Relaxed point defects in MoIn2O6 (P321)

Each is one defect in a periodic cell, named by the atoms that it adds and removes. Nearby atoms may have rearranged, and its site needn't be the most stable one. Unless it was free, the lattice is the bulk crystal's, which may come from another functional.

Mo in place of one O atom (In18Mo10O53, charge +8), loosely relaxed in r2SCAN+rVV10:
81
Lattice="8.8589 0 -4.8031 -4.4295 7.6721 -4.8031 4.4295 7.6721 4.8031" pbc="T T T"
In 5.715 5.35 -7.191
In 1.973 7.78 -7.205
In 5.922 9.999 -7.067
O 4.416 4.043 -6.051
O 7.392 4.466 -6.076
O 0.285 6.697 -6.093
O 5.948 7.137 -6.075
O 1.353 9.458 -6.058
O 4.319 9.295 -5.957
O 7.735 9.785 -6.018
O 3.201 6.708 -5.915
O 5.896 11.989 -5.849
Mo 4.537 7.613 -4.964
In 7.883 7.917 -5.004
In 2.828 10.416 -4.897
In 6.939 2.845 -4.769
In 8.033 11.806 -4.833
In 2.889 4.729 -4.671
Mo -4.236 7.709 -4.68
In -1.083 7.682 -4.731
Mo 4.887 13.032 -4.75
O 8.579 13.786 -3.953
O 6.033 8.2 -3.882
O 7.644 0.999 -3.835
O 4.31 6.124 -3.821
O 1.367 11.434 -3.763
O 7.461 5.978 -3.667
O -2.931 8.498 -3.742
O 3.411 8.696 -3.703
O 8.833 3.513 -3.56
O 0.297 8.734 -3.568
O 9.813 11.279 -3.611
O 4.822 1.057 -3.484
O 2.95 2.935 -3.517
O 1.43 5.77 -3.478
O 4.383 11.444 -3.549
O 6.016 13.523 -3.484
O -1.327 5.971 -3.434
O 9.104 8.66 -3.418
O 5.702 3.627 -3.309
O 7.24 10.748 -3.327
Mo 8.696 5.104 -2.826
In 5.504 9.766 -2.664
Mo 0.261 10.411 -2.716
In 1.92 7.669 -2.551
In 1.142 2.162 -2.388
Mo -0.006 5.097 -2.372
In 10.92 7.728 -2.445
Mo 4.361 2.559 -2.267
In 5.622 5.509 -2.345
Mo 8.713 10.089 -2.247
Mo 4.405 12.723 -1.915
O 0.245 12.061 -1.69
O 1.494 9.618 -1.529
O 3.048 1.661 -1.301
O 1.199 4.039 -1.269
O 4.317 4.143 -1.297
O 0.321 6.691 -1.32
O 7.333 9.377 -1.322
O 10.226 9.427 -1.332
O 7.745 4.617 -1.231
O 3.273 6.689 -1.24
O 5.683 11.765 -1.206
O 2.924 12.224 -1.177
O 9.193 6.757 -1.115
O 5.952 6.998 -0.959
O 4.311 9.313 -1.045
O 1.553 14.635 -0.961
Mo 4.367 7.706 -0.176
In 2.726 4.834 -0.03
In 2.602 10.526 0.112
In 7.626 8.06 0.246
O 3.071 8.656 0.872
O 3.924 6.264 1.137
O 7.809 6.028 1.212
O 5.776 8.092 1.242
O 3.023 3.191 1.29
O 4.296 11.196 1.34
O 1.374 5.89 1.457
In 5.762 5.869 2.057
O 3.981 8.554 3.405

Mo in place of one O atom (In18Mo10O53, charge -2), loosely relaxed in r2SCAN+rVV10:
81
Lattice="8.8589 0 -4.8031 -4.4295 7.6721 -4.8031 4.4295 7.6721 4.8031" pbc="T T T"
Mo 4.446 7.692 -9.418
In 1.814 7.609 -7.167
In 5.706 5.452 -7.134
In 5.654 9.994 -7.048
O 7.393 4.559 -6.165
O 1.29 9.442 -6.195
O 5.858 11.923 -6.196
O 4.36 4.145 -6.094
O 0.139 6.669 -6.082
O 7.522 9.418 -5.981
O 5.844 7.124 -5.875
O 4.157 9.232 -5.867
O 3.083 6.732 -5.768
In 2.697 10.619 -4.874
In 7.377 2.951 -4.799
In 2.785 4.788 -4.833
Mo 4.423 7.682 -4.752
In 7.72 7.696 -4.816
In -1.115 7.824 -4.798
In 7.177 12.499 -4.713
O 7.524 0.972 -3.678
O 5.647 3.478 -3.667
O 4.312 6.069 -3.747
O 5.867 8.308 -3.688
O 3.181 8.706 -3.726
O 7.595 6.018 -3.58
O -2.986 8.31 -3.592
O 2.863 3.069 -3.546
O 8.903 3.61 -3.512
O 9.108 8.783 -3.528
O 1.145 11.25 -3.458
O 10.067 11.273 -3.47
O 8.588 13.81 -3.541
O 1.447 5.835 -3.447
O 0.281 8.614 -3.431
O -1.451 10.49 -3.369
O 7.342 10.846 -3.411
O 4.329 11.199 -3.45
O 5.743 13.522 -3.445
O -1.296 6.122 -3.343
Mo 4.474 2.541 -2.641
Mo 0.004 5.018 -2.563
Mo 9.204 5.391 -2.633
In 1.908 7.671 -2.469
In 5.864 5.458 -2.412
Mo 8.838 10.191 -2.373
Mo 4.312 12.75 -2.352
In 1.123 13.265 -2.412
In 5.667 9.897 -2.345
Mo 0.033 10.232 -2.283
In 10.903 7.801 -2.206
O 4.497 4.052 -1.488
O 1.009 3.916 -1.448
O 2.968 1.875 -1.268
O 7.348 4.512 -1.334
O 9.107 6.737 -1.298
O 1.39 9.401 -1.262
O 7.524 9.352 -1.3
O 10.293 9.576 -1.262
O -0.037 11.807 -1.257
O 5.628 11.798 -1.277
O 2.865 12.207 -1.277
O 3.258 6.623 -1.247
O 5.793 7.088 -1.099
O -0.165 1.536 -0.963
O 0.474 6.639 -1.034
O 12.159 6.679 -0.952
O 4.142 9.282 -1.042
O 1.482 14.694 -0.914
In 2.812 3.907 -0.281
In 7.639 7.505 -0.046
Mo 4.307 7.664 -0.005
In 2.665 10.526 0.014
Mo 1.861 6.258 0.377
O 4.366 11.342 1.074
O 3.874 6.185 1.159
O 5.889 7.975 1.173
O 7.432 5.84 1.329
O 8.947 8.556 1.304
O 3.448 8.922 1.297
In 5.576 9.691 2.263

Mo in place of one O atom (In18Mo10O53, charge +3, atomic moments summing to 0.9 μB), loosely relaxed in r2SCAN+rVV10:
81
Lattice="8.8589 0 -4.8031 -4.4295 7.6721 -4.8031 4.4295 7.6721 4.8031" pbc="T T T"
In 5.654 5.496 -7.171
In 5.774 9.69 -7.047
In 2.048 7.918 -6.501
O 7.371 4.605 -6.135
O 0.279 6.747 -6.086
O 5.635 11.802 -6.145
O 4.519 3.989 -6.03
O 7.592 9.471 -6.024
O 3.389 6.548 -5.882
O 5.95 7.143 -5.862
O 4.137 9.182 -5.866
O 1.305 9.695 -5.893
In 7.062 2.944 -4.966
In 7.272 12.338 -4.862
In 2.841 4.75 -4.791
In -1.243 7.679 -4.79
In 7.832 7.663 -4.841
In 2.847 10.636 -4.728
Mo 4.542 7.648 -4.63
O 3.153 8.582 -3.763
O 8.622 13.725 -3.795
O 4.297 6.102 -3.67
O -3.058 8.295 -3.737
O 5.954 8.351 -3.707
O 5.804 13.695 -3.701
O 8.73 3.354 -3.557
O 7.39 0.965 -3.548
O 2.908 3.075 -3.519
O 5.673 3.484 -3.497
O 1.431 5.851 -3.513
O -1.355 5.963 -3.484
O 9.187 8.59 -3.484
O 0.171 8.69 -3.506
O 7.464 10.786 -3.484
O 1.222 11.317 -3.505
O 4.407 11.293 -3.452
O 4.793 0.988 -3.359
O 7.617 6.006 -3.375
O 10.155 11.151 -3.383
Mo 8.862 4.81 -2.587
In 1.152 2.104 -2.466
Mo 0.018 5.101 -2.471
Mo 0.015 10.279 -2.481
In 1.155 13.258 -2.483
Mo 4.331 2.52 -2.396
In 5.778 5.305 -2.413
In 1.802 7.686 -2.422
In 5.739 10.024 -2.405
Mo 8.864 10.16 -2.4
Mo 4.315 12.863 -2.268
O 3.014 1.684 -1.351
O 4.308 4.164 -1.388
O 7.51 9.383 -1.364
O 1.423 9.533 -1.384
O 5.76 11.949 -1.412
O 1.181 4.061 -1.347
O 7.48 4.604 -1.28
O 0.275 6.656 -1.328
O -0.007 11.846 -1.344
O 5.826 7.001 -1.198
O 10.219 9.132 -1.189
O 4.24 9.277 -1.158
O 2.957 12.27 -1.24
O 11.699 6.636 -1.129
O 3.108 6.767 -1.063
O 1.357 14.754 -1.092
O -0.349 1.546 -1.05
In 7.732 7.463 -0.245
Mo 4.464 7.715 -0.174
In 2.761 4.753 -0.081
Mo 13.185 7.666 0.031
In 2.714 10.549 -0.007
Mo 10.47 7.647 0.214
O 5.921 8.172 0.982
O 3.337 8.799 1.05
O 4.032 6.212 1.075
O 4.386 11.245 1.236
O 2.909 3.138 1.349
O 1.306 5.741 1.268
O 7.511 5.927 1.366
In 2.065 7.549 1.974

Mo in place of one O atom (In18Mo10O53, charge +5, atomic moments summing to 0.7 μB), loosely relaxed in r2SCAN+rVV10:
81
Lattice="8.8589 0 -4.8031 -4.4295 7.6721 -4.8031 4.4295 7.6721 4.8031" pbc="T T T"
In 5.615 5.501 -7.138
In 5.803 9.651 -7.008
In 2.075 7.909 -6.466
O 7.353 4.605 -6.15
O 5.651 11.813 -6.153
O 0.299 6.742 -6.105
O 4.542 3.921 -6.011
O 7.63 9.495 -6.005
O 3.431 6.519 -5.884
O 5.96 7.177 -5.877
O 4.137 9.174 -5.862
O 1.297 9.688 -5.901
In 7.032 2.964 -4.97
In 7.319 12.311 -4.93
In 2.853 4.735 -4.788
In 7.841 7.646 -4.847
In -1.207 7.672 -4.798
Mo 8.82 15.326 -4.773
In 2.863 10.628 -4.733
Mo 4.555 7.638 -4.61
O 3.156 8.567 -3.773
O 8.587 13.714 -3.805
O 5.774 13.764 -3.759
O 4.327 6.087 -3.653
O -3.032 8.297 -3.748
O 5.965 8.345 -3.695
O 8.71 3.304 -3.556
O 7.38 0.921 -3.517
O 2.927 3.04 -3.53
O 5.672 3.479 -3.467
O 1.427 5.839 -3.529
O -1.381 5.962 -3.488
O 9.204 8.578 -3.47
O 0.178 8.699 -3.526
O 7.468 10.799 -3.486
O 1.228 11.335 -3.54
O 4.42 11.314 -3.466
O 4.792 0.945 -3.403
O 7.626 5.998 -3.368
O 10.153 11.122 -3.366
Mo 8.851 4.758 -2.598
Mo -0.01 5.116 -2.5
In 1.78 7.683 -2.452
Mo 0.036 10.292 -2.506
In 1.112 2.149 -2.437
Mo 4.344 2.584 -2.355
In 5.815 5.357 -2.376
In 5.739 10.03 -2.412
Mo 8.845 10.148 -2.447
Mo 4.31 12.858 -2.272
O 5.781 11.976 -1.45
O 3.05 1.659 -1.39
O 1.161 4.047 -1.355
O 4.293 4.179 -1.382
O 7.505 9.344 -1.355
O 1.441 9.538 -1.412
O 0.048 11.872 -1.377
O 7.494 4.595 -1.281
O 0.279 6.647 -1.341
O 2.967 12.276 -1.267
O 4.246 9.278 -1.175
O 11.692 6.659 -1.141
O 3.105 6.755 -1.103
O 5.864 7.016 -1.076
O 10.204 9.035 -1.14
O 1.38 14.716 -1.068
O -0.386 1.522 -1.012
Mo 4.4 7.714 -0.22
In 2.707 4.73 -0.068
In 2.701 10.562 -0.026
In 7.61 7.773 0.092
Mo 10.53 7.648 0.191
O 3.321 8.812 1.023
O 3.956 6.206 1.064
O 5.809 8.174 1.109
O 4.369 11.258 1.211
O 1.268 5.721 1.253
O 7.537 5.992 1.334
O 2.909 3.124 1.356
In 2.098 7.498 1.907
In 5.58 5.631 2.239

Mo in place of one O atom (In18Mo10O53, charge +7, atomic moments summing to 0.9 μB), loosely relaxed in r2SCAN+rVV10:
81
Lattice="8.8589 0 -4.8031 -4.4295 7.6721 -4.8031 4.4295 7.6721 4.8031" pbc="T T T"
In 1.937 7.638 -7.319
In 5.742 5.341 -7.203
In 5.906 10.025 -7.004
O 0.299 6.671 -6.155
O 4.337 4.064 -6.141
O 7.401 4.457 -6.099
O 1.411 9.411 -6.109
O 5.917 7.112 -6.05
O 3.161 6.709 -5.893
O 4.322 9.299 -5.873
O 5.888 11.976 -5.904
Mo 4.492 7.598 -4.974
In 7.831 7.838 -4.938
In 6.999 2.782 -4.813
In 2.751 10.387 -4.797
In 2.876 4.689 -4.66
In -0.986 7.688 -4.741
Mo -4.146 7.798 -4.651
In 7.834 12.091 -4.723
O 8.648 13.885 -3.856
O 7.653 0.964 -3.8
O 4.257 6.088 -3.815
O 5.995 8.068 -3.797
O 7.485 5.907 -3.658
O -2.842 8.533 -3.708
O 3.416 8.677 -3.653
O 9.775 11.31 -3.654
O 1.308 11.438 -3.687
O 8.854 3.419 -3.586
O 0.379 8.778 -3.588
O 4.332 11.409 -3.57
O 6.01 13.384 -3.583
O 4.846 1.06 -3.518
O 2.969 2.88 -3.545
O 1.424 5.795 -3.492
O -1.318 5.997 -3.457
O 9.126 8.631 -3.46
O 7.235 10.609 -3.496
O 5.717 3.617 -3.368
Mo 8.739 5.009 -2.829
In 5.477 9.739 -2.711
Mo 0.2 10.388 -2.565
In 1.918 7.668 -2.511
In 10.89 7.736 -2.476
In 1.208 2.207 -2.373
Mo 0.017 5.105 -2.369
In 5.647 5.554 -2.396
Mo 4.464 2.549 -2.275
Mo 8.706 10.106 -2.337
Mo 4.45 12.684 -2.012
O 0.177 12.025 -1.556
O 1.529 9.61 -1.482
O 7.332 9.386 -1.395
O 10.216 9.463 -1.391
O 3.115 1.656 -1.309
O 1.245 4.102 -1.271
O 4.357 4.15 -1.336
O 7.672 4.571 -1.252
O 0.296 6.696 -1.324
O -1.123 9.615 -1.287
O 3.25 6.708 -1.156
O 5.709 11.742 -1.244
O 2.95 12.23 -1.246
O 9.171 6.934 -1.054
O 4.338 9.318 -1.021
O 1.507 14.665 -0.983
O 5.931 6.979 -0.915
Mo 9.134 5.419 -0.104
Mo 4.382 7.735 -0.124
In 2.804 4.826 -0.002
In 2.613 10.575 0.117
In 7.598 8.164 0.254
O 3.111 8.723 0.934
O 7.772 6.054 1.202
O 3.899 6.3 1.235
O 3.011 3.206 1.327
O 5.772 8.106 1.272
O 4.331 11.226 1.322
O 1.356 5.881 1.451
In 5.756 5.791 2.082
O 4.06 8.831 3.528

Mo in place of one O atom (In18Mo10O53, charge -1, atomic moments summing to 0.9 μB), loosely relaxed in r2SCAN+rVV10:
81
Lattice="8.8589 0 -4.8031 -4.4295 7.6721 -4.8031 4.4295 7.6721 4.8031" pbc="T T T"
Mo 4.449 7.683 -9.437
In 1.818 7.615 -7.19
In 5.709 5.448 -7.124
In 5.689 9.923 -7.068
O 7.386 4.561 -6.155
O 1.323 9.459 -6.2
O 5.875 11.908 -6.188
O 4.347 4.135 -6.098
O 0.14 6.672 -6.104
O 7.535 9.406 -5.998
O 5.845 7.133 -5.875
O 4.171 9.26 -5.862
O 3.082 6.738 -5.784
In 2.705 10.633 -4.893
In 7.39 2.953 -4.788
In 2.767 4.786 -4.843
Mo 4.403 7.688 -4.769
In 7.704 7.703 -4.784
In -1.113 7.82 -4.816
In 7.223 12.485 -4.674
O 4.274 6.075 -3.763
O 7.546 0.975 -3.681
O 5.655 3.502 -3.662
O 5.851 8.289 -3.68
O 3.178 8.709 -3.736
O -2.965 8.286 -3.618
O 2.875 3.089 -3.531
O 8.913 3.577 -3.461
O 7.614 6.028 -3.525
O 0.283 8.628 -3.452
O 9.114 8.746 -3.501
O 4.329 11.208 -3.483
O 1.167 11.251 -3.477
O 10.053 11.264 -3.468
O 8.604 13.809 -3.537
O 1.437 5.836 -3.448
O -1.452 10.522 -3.381
O 7.345 10.81 -3.424
O 5.759 13.51 -3.445
O -1.298 6.11 -3.35
Mo 4.487 2.561 -2.633
Mo -0.004 5.016 -2.568
In 1.15 2.04 -2.524
In 1.904 7.672 -2.486
Mo 9.112 5.294 -2.44
In 5.819 5.5 -2.444
In 5.658 9.895 -2.362
Mo 8.847 10.182 -2.358
Mo 4.31 12.753 -2.362
In 1.126 13.26 -2.43
Mo 0.043 10.234 -2.302
In 10.898 7.78 -2.213
O 4.529 4.065 -1.46
O 0.996 3.924 -1.428
O 7.382 4.541 -1.419
O 2.986 1.891 -1.268
O 1.385 9.401 -1.273
O 7.515 9.36 -1.295
O 10.292 9.557 -1.251
O -0.037 11.806 -1.272
O 5.616 11.788 -1.289
O 2.873 12.198 -1.288
O 3.226 6.591 -1.24
O 9.098 6.699 -1.208
O 5.803 7.076 -1.085
O 4.12 9.268 -1.062
O -0.172 1.53 -0.972
O 0.456 6.644 -1.035
O 12.139 6.666 -0.943
O 1.477 14.693 -0.938
In 2.816 3.937 -0.296
In 7.624 7.558 -0.013
Mo 4.317 7.682 -0.007
In 2.654 10.524 0.014
Mo 1.875 6.318 0.333
O 4.366 11.333 1.076
O 3.881 6.195 1.159
O 5.883 8.011 1.18
O 7.431 5.846 1.311
O 8.969 8.578 1.314
O 3.411 8.921 1.291

Mo in place of one In atom (In17Mo10O54, charge +3), loosely relaxed in r2SCAN+rVV10:
81
Lattice="8.8589 0 -4.8031 -4.4295 7.6721 -4.8031 4.4295 7.6721 4.8031" pbc="T T T"
Mo 4.424 7.668 -9.561
In 5.762 5.474 -7.264
In 1.862 7.674 -7.176
In 5.719 9.885 -7.196
O 7.414 4.589 -6.177
O 7.577 9.349 -6.173
O 4.41 4.155 -6.134
O 1.37 9.479 -6.138
O 5.654 11.801 -6.084
O 0.002 6.797 -5.919
O 5.87 7.064 -5.905
O 4.217 9.222 -5.9
O 3.121 6.709 -5.842
In 7.292 2.898 -4.871
In 2.744 10.505 -4.86
In 2.83 4.776 -4.806
In 7.766 7.642 -4.818
Mo -1.089 7.69 -4.816
Mo 4.439 7.656 -4.826
In 7.129 12.517 -4.731
O -2.894 8.296 -3.771
O 5.893 8.268 -3.763
O 3.147 8.629 -3.757
O 7.616 0.966 -3.724
O 4.252 6.081 -3.731
O 0.025 8.516 -3.68
O 8.622 13.8 -3.687
O -1.327 6.11 -3.616
O 5.698 3.534 -3.538
O 8.814 3.54 -3.486
O 1.427 5.829 -3.502
O 7.529 5.943 -3.484
O 9.08 8.679 -3.474
O 7.365 10.83 -3.458
O 1.218 11.143 -3.493
O 4.4 11.137 -3.534
O 4.605 0.964 -3.402
O 2.952 3.072 -3.448
O 5.761 13.567 -3.393
Mo 4.536 2.629 -2.496
Mo 4.409 12.59 -2.483
In 1.321 2.152 -2.385
Mo 0.086 5.064 -2.408
Mo 8.864 5.125 -2.39
In 5.717 5.516 -2.37
In 1.866 7.666 -2.439
In 10.734 7.682 -2.375
In 5.786 9.79 -2.357
Mo 8.893 10.251 -2.411
In 1.319 13.229 -2.434
Mo -0.016 10.413 -2.284
O 0.229 6.685 -1.385
O 1.356 9.462 -1.392
O 2.929 12.153 -1.383
O 1.26 4.114 -1.318
O 4.326 4.067 -1.318
O 7.348 4.543 -1.308
O 9.107 6.673 -1.291
O 7.572 9.433 -1.26
O 10.296 9.528 -1.319
O 5.635 11.873 -1.285
O 3.052 1.505 -1.156
O -0.048 11.873 -1.242
O -0.166 1.535 -1.083
O 3.177 6.709 -1.071
O 12.075 6.701 -1.075
O 5.891 7.148 -1.097
O 4.247 9.276 -1.063
O 1.537 14.673 -0.951
In 2.767 4.815 0.031
Mo 4.404 7.678 -0.006
In 7.744 7.678 0.004
In 2.763 10.518 -0.02
O 4.254 6.068 1.047
O 5.868 8.204 1.12
O 3.155 8.629 1.051
O 1.386 5.864 1.325
O 7.581 5.961 1.342
O 1.24 11.23 1.269
O 4.36 11.229 1.298
O 2.971 3.176 1.365

In in place of one O atom (In19Mo9O53, charge +1), loosely relaxed in r2SCAN+rVV10:
81
Lattice="8.8589 0 -4.8031 -4.4295 7.6721 -4.8031 4.4295 7.6721 4.8031" pbc="T T T"
Mo 4.432 7.684 -9.591
In 5.706 5.465 -7.206
In 1.959 7.54 -7.229
In 5.754 9.862 -7.121
O 5.689 11.873 -6.259
O 4.382 4.131 -6.166
O 7.388 4.498 -6.107
O 0.252 6.695 -6.091
O 7.573 9.432 -6.148
O 1.48 9.433 -6.016
O 5.886 7.092 -5.923
O 3.164 6.649 -5.809
O 4.231 9.223 -5.848
In 7.038 2.782 -4.871
In 7.742 7.741 -4.908
In 7.25 12.47 -4.892
Mo 4.423 7.635 -4.789
In -1.126 7.705 -4.757
In 2.855 10.59 -4.818
In 2.868 4.682 -4.731
O 5.928 8.229 -3.758
O 7.595 0.954 -3.721
O 4.286 6.058 -3.719
O -2.98 8.33 -3.748
O 3.254 8.631 -3.675
O 8.607 13.811 -3.703
O 2.963 2.9 -3.574
O 7.353 10.807 -3.648
O 5.761 13.514 -3.607
O 8.771 3.365 -3.539
O 5.687 3.567 -3.454
O 1.426 5.768 -3.485
O -1.329 5.961 -3.487
O 7.555 6.012 -3.54
O 9.055 8.644 -3.498
O 0.28 8.658 -3.525
O 1.275 11.246 -3.532
O 4.347 11.266 -3.468
O 4.897 1.057 -3.416
O 3.091 13.504 -3.397
Mo 8.951 5.035 -2.865
In 5.594 9.884 -2.56
Mo 0.066 10.271 -2.473
Mo 8.795 10.27 -2.55
Mo -0.018 5.093 -2.414
In 5.778 5.488 -2.371
In 1.859 7.641 -2.44
In 10.717 7.682 -2.392
In 1.223 13.216 -2.447
In 1.274 2.243 -2.314
Mo 4.587 2.501 -2.264
Mo 4.344 12.748 -2.139
O 7.38 9.607 -1.487
O 1.409 9.486 -1.363
O -0.001 11.825 -1.358
O 3.141 1.712 -1.303
O 1.247 4.123 -1.28
O 4.464 4.155 -1.326
O 7.462 4.607 -1.332
O 0.221 6.665 -1.341
O 10.11 9.438 -1.34
O 5.707 11.823 -1.324
O 2.929 12.188 -1.167
O -0.283 1.533 -1.094
O 3.16 6.692 -1.121
O 12.029 6.7 -1.109
O 5.861 7.17 -1.103
O 4.27 9.286 -1.033
O 1.48 14.702 -1.016
In 8.722 6.171 -0.365
In 2.872 4.745 -0.092
Mo 4.419 7.657 -0.068
In 2.736 10.444 0.055
In 7.563 8.504 0.219
O 4.186 6.065 1.013
O 3.056 8.582 1.008
O 1.421 5.907 1.12
O 5.734 8.221 1.242
O 2.991 3.12 1.278
O 4.352 11.192 1.331
O 1.211 11.265 1.265

In in place of one O atom (In19Mo9O53, charge +3), loosely relaxed in r2SCAN+rVV10:
81
Lattice="8.8589 0 -4.8031 -4.4295 7.6721 -4.8031 4.4295 7.6721 4.8031" pbc="T T T"
In 1.965 7.562 -7.267
In 5.702 5.462 -7.205
In 5.819 9.79 -7.113
O 4.357 4.117 -6.168
O 5.646 11.917 -6.213
O 7.373 4.504 -6.113
O 0.28 6.692 -6.075
O 1.47 9.439 -6.085
O 7.627 9.448 -6.112
O 5.892 7.132 -5.946
O 3.172 6.677 -5.807
O 4.289 9.274 -5.832
In 6.999 2.772 -4.899
In 7.756 7.72 -4.873
Mo 4.433 7.628 -4.807
In -1.124 7.708 -4.763
In 2.847 10.561 -4.806
In 7.352 12.447 -4.843
In 2.879 4.686 -4.697
O -2.975 8.341 -3.785
O 7.612 0.99 -3.717
O 8.828 3.365 -3.686
O 4.297 6.057 -3.726
O 5.931 8.155 -3.707
O 3.264 8.647 -3.699
O 8.62 13.834 -3.689
O 2.954 2.887 -3.572
O 7.33 10.759 -3.627
O 1.262 11.292 -3.586
O 4.803 1.003 -3.462
O 5.676 3.563 -3.454
O 1.422 5.775 -3.491
O 7.59 5.941 -3.521
O -1.332 5.97 -3.49
O 9.071 8.625 -3.491
O 0.279 8.7 -3.541
O 4.327 11.312 -3.465
O 5.838 13.459 -3.538
Mo 8.917 4.887 -2.824
In 5.589 9.871 -2.587
In 1.842 7.65 -2.487
Mo 8.793 10.246 -2.517
Mo 0.093 10.301 -2.459
In 1.276 13.277 -2.549
Mo -0.026 5.11 -2.411
In 5.784 5.528 -2.362
In 10.699 7.65 -2.4
In 1.245 2.259 -2.312
Mo 4.565 2.519 -2.272
Mo 4.402 12.751 -2.11
O 7.372 9.529 -1.461
O 4.406 4.149 -1.367
O 7.49 4.564 -1.368
O 10.109 9.436 -1.362
O 1.458 9.519 -1.401
O 0.039 11.861 -1.389
O 3.14 1.731 -1.307
O 1.241 4.136 -1.289
O 0.231 6.676 -1.341
O 5.699 11.821 -1.272
O 3.17 6.702 -1.154
O 2.923 12.222 -1.237
O -0.321 1.519 -1.124
O 11.977 6.695 -1.063
O 5.897 7.116 -0.968
O 4.279 9.284 -1.038
O 1.459 14.7 -1.024
In 8.866 6.107 -0.31
In 2.841 4.734 -0.057
Mo 4.339 7.668 -0.077
Mo 0 0.02 -0.017
In 2.728 10.494 0.049
In 7.469 8.449 0.259
O 4.107 6.085 1.037
O 3.053 8.592 1.004
O 1.366 5.855 1.198
O 2.961 3.125 1.32
O 5.686 8.22 1.277
O 1.166 11.249 1.255
O 4.333 11.207 1.321
O 7.591 6.053 1.383

In in place of one O atom (In19Mo9O53, charge +5), loosely relaxed in r2SCAN+rVV10:
81
Lattice="8.8589 0 -4.8031 -4.4295 7.6721 -4.8031 4.4295 7.6721 4.8031" pbc="T T T"
Mo 4.393 7.653 -9.479
In 5.684 5.39 -7.1
In 1.946 7.667 -7.134
In 5.856 9.832 -7.054
O 5.647 11.928 -6.257
O 4.422 4.009 -6.074
O 7.391 4.452 -6.094
O 7.673 9.622 -6.074
O 5.902 7.194 -6.017
O 1.411 9.468 -6.02
O 0.262 6.72 -5.918
O 4.262 9.302 -5.867
O 3.236 6.645 -5.834
In 7.782 7.789 -4.957
In 7.585 12.259 -4.959
In 6.904 2.731 -4.901
Mo 4.452 7.638 -4.807
In 2.874 10.554 -4.823
In -1.224 7.69 -4.728
In 2.969 4.655 -4.646
O 8.811 3.351 -3.789
O 5.953 8.201 -3.767
O -3.054 8.423 -3.791
O 7.621 0.994 -3.671
O 4.345 6.077 -3.736
O 3.238 8.633 -3.747
O 1.273 11.385 -3.728
O 8.656 13.749 -3.743
O 7.554 5.93 -3.591
O 0.213 8.719 -3.555
O 4.862 1.038 -3.456
O 2.953 2.849 -3.517
O 1.437 5.736 -3.485
O -1.379 5.952 -3.475
O 9.106 8.556 -3.484
O 7.351 10.783 -3.549
O 9.983 11.204 -3.521
O 4.368 11.434 -3.515
O 5.703 3.569 -3.383
O 5.931 13.42 -3.164
Mo 8.858 4.866 -2.944
In 5.642 9.924 -2.637
Mo 0.143 10.369 -2.616
In 1.804 7.642 -2.52
Mo 8.839 10.09 -2.48
Mo -0.035 5.071 -2.43
In 5.791 5.521 -2.353
In 1.149 2.194 -2.255
Mo 4.489 2.541 -2.244
Mo 4.543 12.787 -1.919
O 1.475 9.576 -1.528
O 0.176 11.959 -1.547
O 4.381 4.165 -1.355
O 7.619 4.733 -1.356
O 0.23 6.673 -1.368
O 7.384 9.427 -1.432
O 2.896 12.294 -1.383
O 3.085 1.667 -1.3
O 1.233 4.104 -1.295
O 10.097 9.272 -1.336
O 3.206 6.706 -1.218
O 4.273 9.333 -1.163
O 5.912 7.096 -0.971
O 5.639 11.727 -1.046
O 1.298 14.702 -1.039
O 11.323 6.568 -0.731
Mo 4.347 7.761 -0.218
In 2.812 4.822 -0.057
In 9.176 5.58 -0.044
In 2.654 10.599 -0.042
In 7.495 8.362 0.344
O 3.007 8.697 0.8
O 3.966 6.247 1.122
O 7.699 6.32 1.246
O 5.615 8.243 1.228
O 2.956 3.168 1.287
O 1.323 5.892 1.25
O 4.287 11.195 1.31
In 5.782 5.753 2.067
In 2.25 7.648 2.346
O 3.907 8.952 3.556

In in place of one O atom (In19Mo9O53, charge +4, atomic moments summing to 0.7 μB), loosely relaxed in r2SCAN+rVV10:
81
Lattice="8.8589 0 -4.8031 -4.4295 7.6721 -4.8031 4.4295 7.6721 4.8031" pbc="T T T"
In 1.983 7.593 -7.286
In 5.711 5.42 -7.189
In 5.81 9.83 -7.1
O 5.642 11.962 -6.211
O 4.363 4.07 -6.141
O 7.387 4.494 -6.109
O 1.439 9.411 -6.106
O 7.629 9.482 -6.113
O 0.295 6.706 -5.999
O 5.901 7.128 -5.964
O 3.177 6.676 -5.823
O 4.287 9.283 -5.825
In 6.978 2.757 -4.918
In 7.769 7.743 -4.887
Mo 8.856 0.027 -4.793
Mo 4.449 7.621 -4.836
In 2.766 10.474 -4.786
In 7.404 12.44 -4.825
In 2.908 4.675 -4.673
In -1.148 7.75 -4.724
O 8.855 3.399 -3.758
O -2.987 8.395 -3.783
O 7.661 1.042 -3.687
O 4.308 6.059 -3.743
O 5.94 8.164 -3.729
O 3.278 8.64 -3.692
O 8.645 13.838 -3.681
O 2.962 2.859 -3.574
O 7.325 10.75 -3.616
O 1.24 11.346 -3.604
O 4.828 0.991 -3.491
O 5.67 3.558 -3.465
O 1.432 5.773 -3.497
O -1.329 5.985 -3.481
O 7.576 5.954 -3.517
O 9.094 8.583 -3.468
O 0.292 8.738 -3.547
O 10.006 11.213 -3.515
O 4.281 11.416 -3.529
O 5.86 13.451 -3.458
Mo 8.905 4.902 -2.882
In 5.567 9.91 -2.665
In 1.842 7.656 -2.489
In 10.864 7.692 -2.455
Mo 8.774 10.181 -2.477
Mo 0.089 10.331 -2.463
Mo -0.015 5.11 -2.419
In 5.765 5.507 -2.374
In 1.227 2.249 -2.314
Mo 4.531 2.516 -2.302
Mo 4.438 12.797 -2
O 7.352 9.471 -1.453
O 4.407 4.129 -1.369
O 7.475 4.501 -1.406
O 1.466 9.546 -1.426
O 0.065 11.895 -1.391
O 3.123 1.709 -1.324
O 1.258 4.142 -1.3
O 0.244 6.684 -1.34
O 10.087 9.351 -1.333
O 3.22 6.698 -1.196
O 5.688 11.787 -1.234
O 2.921 12.244 -1.243
O 4.301 9.295 -1.1
O 11.882 6.705 -0.97
O 5.951 7.057 -0.95
O 1.432 14.721 -1.01
In 2.855 4.765 -0.06
In 8.787 5.644 -0.135
Mo 4.378 7.705 -0.148
In 2.701 10.528 0.037
In 7.503 8.331 0.273
O 3.066 8.641 0.905
O 4.047 6.16 1.064
O 1.36 5.899 1.232
O 5.665 8.239 1.239
O 2.952 3.162 1.33
O 4.328 11.22 1.309
O 7.578 6.206 1.455
In 5.684 5.654 2.224
O 4.052 9.142 3.619
